Relaxed surfaces of Sr2SnBi2 (Immm)

Miller indices refer to the conventional cell with roughly a = 4.6 Å, b = 7.8 Å, c = 9.8 Å. A slab's termination, or an adsorbate's site, needn't be the most stable one. Unless it was free, the lattice is the bulk crystal's, which may come from another functional.

A (121) slab (12 Bi, 6 Sn and 12 Sr atoms), relaxed in r2SCAN+rVV10 with the first 10 atoms held:
30
Lattice="6.587 0 0 -1.1037 9.1979 0 0 0 30.7416" pbc="T T F"
Sr 1.382 4.874 13.34
Bi 1.553 1.381 13.722
Sn 2.561 8.166 13.961
Bi 4.673 5.754 14.2
Sr 4.844 2.261 14.582
Sr -0.228 8.141 16.16
Bi -0.058 4.647 16.542
Sn 2.054 2.235 16.781
Bi 3.063 9.021 17.02
Sr 3.233 5.527 17.402
Bi 3.64 4.097 7.9
Sr 3.601 7.527 7.952
Bi 0.273 8.374 8.439
Sn 5.951 1.567 8.588
Sr 0.387 4.891 8.906
Sr 2.831 1.679 10.306
Sn 3.893 4.988 10.741
Bi 1.921 7.389 10.932
Bi 6.123 2.612 11.416
Sr 5.273 8.213 11.747
Sr 5.93 2.189 18.994
Bi 5.08 7.789 19.325
Bi 2.695 3.013 19.81
Sn 0.723 5.414 20.001
Sr 1.784 8.723 20.435
Sr 4.229 5.511 21.836
Sn 5.252 8.835 22.154
Bi 4.343 2.028 22.303
Sr 1.014 2.875 22.789
Bi 0.976 6.305 22.841

A (011) slab (12 Bi, 6 Sn and 12 Sr atoms), relaxed in r2SCAN+rVV10 with the first 20 atoms held:
30
Lattice="6.587 0 0 -3.2208 8.6307 0 0 0 33.4312" pbc="T T F"
Sr 0.64 0.239 12.029
Bi 3.931 1.467 11.953
Sr -0.971 4.554 12.029
Bi 2.32 5.782 11.953
Sn 1.818 3.137 13.71
Sn 0.208 7.452 13.71
Sr 4.608 1.72 15.392
Sr 2.997 6.035 15.392
Bi 1.317 0.491 15.468
Bi -0.294 4.807 15.468
Sr 1.146 2.886 18.04
Bi 4.437 4.114 17.963
Sr -0.464 7.201 18.04
Bi 2.827 8.429 17.963
Sn 3.936 1.469 19.721
Sn 2.325 5.784 19.721
Sr 0.138 0.051 21.402
Sr -1.473 4.367 21.402
Bi 1.823 3.139 21.478
Bi 0.213 7.454 21.478
Sn 1.169 0.418 8.417
Bi 5.708 2.279 9.242
Bi 4.184 6.312 9.218
Sr 0.931 7.776 9.425
Sr 2.389 3.316 9.543
Sr 1.754 5.605 23.888
Sr 3.212 1.145 24.007
Bi -0.041 2.608 24.214
Bi -1.565 6.642 24.189
Sn 2.974 8.503 25.014

A (112) slab (10 Bi, 5 Sn and 10 Sr atoms), relaxed in r2SCAN+rVV10:
25
Lattice="6.587 0 0 -2.8596 8.4809 0 0 0 28.9029" pbc="T T F"
Bi -1.484 6.816 7.537
Sr 3.555 3.778 8.264
Sn 1.071 1.169 8.426
Sr 1.795 7.715 8.629
Bi 0.25 4.581 8.837
Bi 2.905 1.528 10.776
Sr -1.383 6.75 11.172
Sn 2.206 4.801 11.272
Sr -0.341 2.397 11.588
Bi 1.924 7.773 12.089
Bi 4.512 4.476 13.791
Sr 3.097 1.332 14.327
Sn -2.561 7.611 14.451
Sr 1.227 5.41 14.576
Bi -0.188 2.266 15.112
Bi -0.459 7.449 16.814
Sr 4.665 4.345 17.315
Sn 2.118 1.941 17.631
Sr 2.848 8.472 17.73
Bi 1.419 5.214 18.127
Bi 4.074 2.161 20.066
Sr -0.33 7.508 20.274
Sn 3.254 5.573 20.477
Sr 0.769 2.964 20.639
Bi 2.949 8.407 21.366

A (110) slab (8 Bi, 4 Sn and 8 Sr atoms), relaxed in r2SCAN+rVV10 with the first 8 atoms held:
20
Lattice="6.587 0 0 -0.5067 6.5675 0 0 0 30.377" pbc="T T F"
Bi 1.553 1.677 12.469
Sr 4.844 1.252 13.624
Sr 0.875 4.926 13.624
Bi 4.167 4.5 14.779
Sn 2.054 2.219 15.598
Bi 6.023 6.505 16.418
Sr 5.852 3.186 17.573
Sr 2.727 6.08 17.573
Sn 5.226 5.645 7.95
Bi 3.177 3.431 8.404
Sr 2.882 0.086 9.657
Sr -0.136 2.88 9.657
Bi 5.62 6.07 10.906
Sn 3.482 3.761 11.384
Bi 2.559 2.764 18.703
Sn 0.564 0.609 19.731
Bi 4.32 4.666 20.454
Sr 4.166 1.295 21.553
Sr 0.971 4.253 21.553
Bi 0.879 0.949 22.664
